Relaxed surfaces of LaSi (Pnma)

Miller indices refer to the conventional cell with roughly a = 8.4 Å, b = 4.0 Å, c = 6.1 Å. A slab's termination, or an adsorbate's site, needn't be the most stable one. Unless it was free, the lattice is the bulk crystal's, which may come from another functional.

A (210) slab (12 La and 12 Si atoms), relaxed in RPBE:
24
Lattice="6.1074 0 0 0 11.7385 0 0 0 22.5773" pbc="T T F"
Si 5.383 5.47 7.949
Si 3.778 11.339 7.949
La 3.801 2.777 8.113
La 5.36 8.646 8.113
La 0.718 0.457 8.65
La 2.336 6.326 8.65
Si 0.619 3.629 8.886
Si 2.434 9.498 8.886
Si 5.387 2.597 10.803
Si 3.774 8.466 10.803
La 5.385 5.761 11.011
La 3.776 11.631 11.011
La 2.332 3.503 11.566
La 0.722 9.372 11.566
Si 0.721 0.798 11.774
Si 2.333 6.668 11.774
Si 3.673 5.635 13.691
Si 5.488 11.505 13.691
La 5.389 2.938 13.927
La 3.772 8.807 13.927
La 2.307 0.618 14.464
La 0.747 6.487 14.464
Si 2.329 3.795 14.629
Si 0.724 9.664 14.629

A (210) slab with N added as an adsorbate (12 La, 1 N and 12 Si atoms), relaxed in RPBE with the first 12 atoms held:
25
Lattice="6.1074 0 0 0 11.7385 0 0 0 22.5773" pbc="T T F"
Si 5.383 5.47 6.699
Si 3.778 11.339 6.699
La 3.801 2.777 6.863
La 5.36 8.646 6.863
La 0.718 0.457 7.4
La 2.336 6.326 7.4
Si 0.619 3.629 7.636
Si 2.434 9.498 7.636
Si 5.387 2.597 9.553
Si 3.774 8.466 9.553
La 5.385 5.761 9.761
La 3.776 11.631 9.761
La 2.324 3.516 10.299
La 0.723 9.328 10.287
Si 0.682 0.775 10.516
Si 2.318 6.656 10.517
Si 3.668 5.646 12.449
N 3.85 11.317 12.365
La 5.391 2.963 12.627
La 3.733 8.913 12.633
Si 5.598 11.508 12.558
La 0.743 6.464 13.214
La 2.187 0.679 13.391
Si 2.355 3.809 13.371
Si 0.664 9.574 13.395

A (210) slab with N added as an adsorbate (12 La, 1 N and 12 Si atoms), relaxed in RPBE with the first 12 atoms held:
25
Lattice="6.1074 0 0 0 11.7385 0 0 0 22.5773" pbc="T T F"
Si 5.383 5.47 6.699
Si 3.778 11.339 6.699
La 3.801 2.777 6.863
La 5.36 8.646 6.863
La 0.718 0.457 7.4
La 2.336 6.326 7.4
Si 0.619 3.629 7.636
Si 2.434 9.498 7.636
Si 5.387 2.597 9.553
Si 3.774 8.466 9.553
La 5.385 5.761 9.761
La 3.776 11.631 9.761
La 2.341 3.493 10.32
Si 0.709 0.811 10.534
Si 2.347 6.636 10.524
La 0.705 9.359 10.451
Si 5.405 11.663 12.421
Si 3.679 5.612 12.459
La 5.458 2.964 12.639
La 3.865 8.767 12.673
N 0.075 8.464 13.031
La 2.342 0.703 13.252
La 0.719 6.303 13.273
Si 2.491 3.704 13.395
Si 0.823 9.997 13.458
